Relaxed structures from a DFT study of SiH3N(CH3)2 adsorbed on W(110)

They can include metastable forms and reference structures, such as a clean host or a free molecule. Learned potentials proposed many of the starting structures, and made any amorphous part.

A slab (C2H9NSiW64), relaxed in rev-vdW-DF2 with the first 32 atoms held:
77
Lattice="10.9878 0 0 -3.6626 10.3594 0 0 0 25" pbc="T T F"
W 0 0 6
W 2.747 0 6
W 5.494 0 6
W 8.241 0 6
W -0.916 2.59 6
W 1.831 2.59 6
W 4.578 2.59 6
W 7.325 2.59 6
W -1.831 5.18 6
W 0.916 5.18 6
W 3.663 5.18 6
W 6.41 5.18 6
W -2.747 7.769 6
W 0 7.769 6
W 2.747 7.769 6
W 5.494 7.769 6
W 0.916 1.295 8.243
W 3.663 1.295 8.243
W 6.41 1.295 8.243
W 9.156 1.295 8.243
W 0 3.885 8.243
W 2.747 3.885 8.243
W 5.494 3.885 8.243
W 8.241 3.885 8.243
W -0.916 6.475 8.243
W 1.831 6.475 8.243
W 4.578 6.475 8.243
W 7.325 6.475 8.243
W -1.831 9.064 8.243
W 0.916 9.064 8.243
W 3.663 9.064 8.243
W 6.41 9.064 8.243
W 5.5 0.017 10.469
W -0.911 2.585 10.492
W 1.833 2.587 10.481
W 4.575 2.595 10.486
W 7.324 2.591 10.497
W 0.909 5.185 10.499
W 3.647 5.191 10.494
W 6.404 5.181 10.486
W 9.142 5.168 10.469
W -2.741 7.766 10.493
W 0.011 7.762 10.481
W 2.739 7.774 10.499
W 5.497 7.769 10.482
W -3.658 10.356 10.489
W -0.91 10.355 10.493
W 4.585 10.357 10.492
W 6.409 1.3 12.646
W 0.002 3.859 12.636
W 8.236 3.883 12.646
W 3.687 9.071 12.636
W 0.918 1.286 12.665
W 3.651 1.307 12.657
W 9.16 1.293 12.663
W 2.748 3.864 12.652
W 5.491 3.887 12.658
W -0.94 6.466 12.703
W 4.598 6.481 12.652
W 7.31 6.482 12.657
W -1.855 9.082 12.667
W 0.915 9.09 12.703
W 6.419 9.066 12.665
W 1.892 6.431 12.774
H -0.874 6.279 14.519
H 1.119 9.089 14.518
Si 0.184 7.64 14.676
N 1.67 6.587 15.059
H 0.535 4.802 15.332
H 2.978 8.251 15.337
H 2.264 4.673 15.759
C 1.38 5.333 15.79
H 3.674 6.662 15.759
C 2.758 7.276 15.792
H -0.376 8.037 16.01
H 1.135 5.554 16.846
H 2.467 7.43 16.847

A slab (C2H9NSiW64), relaxed in rev-vdW-DF2 with the first 32 atoms held:
77
Lattice="10.9878 0 0 -3.6626 10.3594 0 0 0 25" pbc="T T F"
W 0 0 6
W 2.747 0 6
W 5.494 0 6
W 8.241 0 6
W -0.916 2.59 6
W 1.831 2.59 6
W 4.578 2.59 6
W 7.325 2.59 6
W -1.831 5.18 6
W 0.916 5.18 6
W 3.663 5.18 6
W 6.41 5.18 6
W -2.747 7.769 6
W 0 7.769 6
W 2.747 7.769 6
W 5.494 7.769 6
W 0.916 1.295 8.243
W 3.663 1.295 8.243
W 6.41 1.295 8.243
W 9.156 1.295 8.243
W 0 3.885 8.243
W 2.747 3.885 8.243
W 5.494 3.885 8.243
W 8.241 3.885 8.243
W -0.916 6.475 8.243
W 1.831 6.475 8.243
W 4.578 6.475 8.243
W 7.325 6.475 8.243
W -1.831 9.064 8.243
W 0.916 9.064 8.243
W 3.663 9.064 8.243
W 6.41 9.064 8.243
W 2.739 0.002 10.494
W 8.234 0.004 10.496
W 10.982 0.004 10.492
W 1.829 2.592 10.485
W 4.581 2.577 10.489
W 7.316 2.596 10.476
W 10.066 2.594 10.496
W -1.814 5.193 10.469
W 0.923 5.177 10.487
W 3.676 5.17 10.496
W 6.423 5.181 10.491
W 0.001 7.769 10.497
W 2.752 7.763 10.488
W 5.492 7.771 10.486
W 8.236 7.777 10.495
W 1.824 10.339 10.47
W 3.636 1.289 12.639
W -0.909 6.481 12.647
W 7.32 6.501 12.641
W 0.912 9.057 12.647
W 0.902 1.295 12.666
W 6.402 1.258 12.696
W 9.171 1.288 12.677
W 0.026 3.882 12.659
W 2.734 3.881 12.669
W 5.438 3.921 12.73
W 8.276 3.904 12.698
W 1.836 6.471 12.657
W 4.577 6.488 12.668
W 3.674 9.044 12.659
W -1.834 9.066 12.666
W 6.404 9.079 12.666
H 6.183 1.31 14.502
H 8.115 4.163 14.49
Si 7.005 2.832 14.582
H 5.539 3.845 14.565
N 7.261 2.659 16.268
H 8.845 4.055 16.381
H 5.771 1.175 16.492
C 8.164 3.501 17.041
C 6.407 1.827 17.105
H 5.751 2.444 17.747
H 8.775 2.876 17.715
H 7.609 4.23 17.66
H 7.023 1.187 17.76

A slab (C2H9NSiW64), relaxed in rev-vdW-DF2 with the first 32 atoms held:
77
Lattice="10.9878 0 0 -3.6626 10.3594 0 0 0 25" pbc="T T F"
W 0 0 6
W 2.747 0 6
W 5.494 0 6
W 8.241 0 6
W -0.916 2.59 6
W 1.831 2.59 6
W 4.578 2.59 6
W 7.325 2.59 6
W -1.831 5.18 6
W 0.916 5.18 6
W 3.663 5.18 6
W 6.41 5.18 6
W -2.747 7.769 6
W 0 7.769 6
W 2.747 7.769 6
W 5.494 7.769 6
W 0.916 1.295 8.243
W 3.663 1.295 8.243
W 6.41 1.295 8.243
W 9.156 1.295 8.243
W 0 3.885 8.243
W 2.747 3.885 8.243
W 5.494 3.885 8.243
W 8.241 3.885 8.243
W -0.916 6.475 8.243
W 1.831 6.475 8.243
W 4.578 6.475 8.243
W 7.325 6.475 8.243
W -1.831 9.064 8.243
W 0.916 9.064 8.243
W 3.663 9.064 8.243
W 6.41 9.064 8.243
W 2.747 0.003 10.488
W 5.494 0 10.496
W 1.824 2.596 10.491
W 4.573 2.595 10.491
W 7.31 2.578 10.47
W 10.052 2.585 10.479
W -1.812 5.175 10.493
W 0.911 5.196 10.488
W 3.667 5.177 10.486
W 6.416 5.173 10.492
W -2.734 7.761 10.495
W 0.002 7.781 10.481
W 2.749 7.77 10.494
W 5.495 7.77 10.486
W -3.66 10.358 10.482
W 4.581 10.355 10.492
W 6.41 1.298 12.649
W 9.155 1.277 12.646
W 1.843 6.488 12.635
W 7.301 6.497 12.637
W 0.923 1.276 12.654
W 3.663 1.299 12.661
W 0.05 3.86 12.7
W 2.77 3.885 12.664
W 5.48 3.889 12.663
W 8.229 3.892 12.712
W 4.58 6.477 12.66
W -1.827 9.079 12.65
W 0.92 9.073 12.655
W 3.665 9.069 12.667
W 6.409 9.066 12.658
W -0.923 6.506 12.761
H 0.364 3.91 14.514
H 7.934 4.381 14.473
Si -1.318 4.36 14.752
N -1.084 6.17 15.044
H 1.018 5.978 15.35
H 7.814 6.581 15.257
C -2.215 6.816 15.75
H -2.088 7.911 15.738
C 0.151 6.475 15.81
H 0.322 7.563 15.804
H 9.62 3.753 16.124
H -2.265 6.463 16.797
H 0.053 6.126 16.854

A slab (C2H9NSiW64), relaxed in rev-vdW-DF2 with the first 32 atoms held:
77
Lattice="10.9878 0 0 -3.6626 10.3594 0 0 0 25" pbc="T T F"
W 0 0 6
W 2.747 0 6
W 5.494 0 6
W 8.241 0 6
W -0.916 2.59 6
W 1.831 2.59 6
W 4.578 2.59 6
W 7.325 2.59 6
W -1.831 5.18 6
W 0.916 5.18 6
W 3.663 5.18 6
W 6.41 5.18 6
W -2.747 7.769 6
W 0 7.769 6
W 2.747 7.769 6
W 5.494 7.769 6
W 0.916 1.295 8.243
W 3.663 1.295 8.243
W 6.41 1.295 8.243
W 9.156 1.295 8.243
W 0 3.885 8.243
W 2.747 3.885 8.243
W 5.494 3.885 8.243
W 8.241 3.885 8.243
W -0.916 6.475 8.243
W 1.831 6.475 8.243
W 4.578 6.475 8.243
W 7.325 6.475 8.243
W -1.831 9.064 8.243
W 0.916 9.064 8.243
W 3.663 9.064 8.243
W 6.41 9.064 8.243
W 2.739 0.003 10.495
W 8.234 0.005 10.496
W 10.982 0.005 10.492
W 1.829 2.592 10.486
W 4.581 2.576 10.491
W 7.316 2.596 10.476
W 10.066 2.595 10.496
W -1.814 5.193 10.47
W 0.923 5.177 10.488
W 3.676 5.17 10.496
W 6.423 5.182 10.489
W 0.001 7.769 10.498
W 2.752 7.763 10.487
W 5.491 7.771 10.485
W 8.236 7.777 10.494
W 1.825 10.338 10.469
W 3.636 1.291 12.641
W -0.91 6.481 12.648
W 7.321 6.502 12.639
W 0.912 9.057 12.647
W 0.9 1.295 12.666
W 6.403 1.256 12.698
W 9.168 1.284 12.677
W 0.023 3.881 12.659
W 2.733 3.881 12.668
W 5.44 3.926 12.729
W 8.272 3.904 12.697
W 1.836 6.471 12.657
W 4.577 6.489 12.669
W 3.674 9.042 12.66
W -1.834 9.066 12.666
W 6.405 9.078 12.666
H 6.116 1.319 14.493
H 8.152 4.094 14.502
Si 6.986 2.817 14.583
H 5.539 3.86 14.563
N 7.226 2.642 16.272
H 6.389 0.704 16.402
H 8.172 4.522 16.486
C 6.69 1.535 17.053
C 7.734 3.726 17.102
H 5.812 1.846 17.649
H 7.461 1.161 17.749
H 6.931 4.17 17.719
H 8.518 3.349 17.782
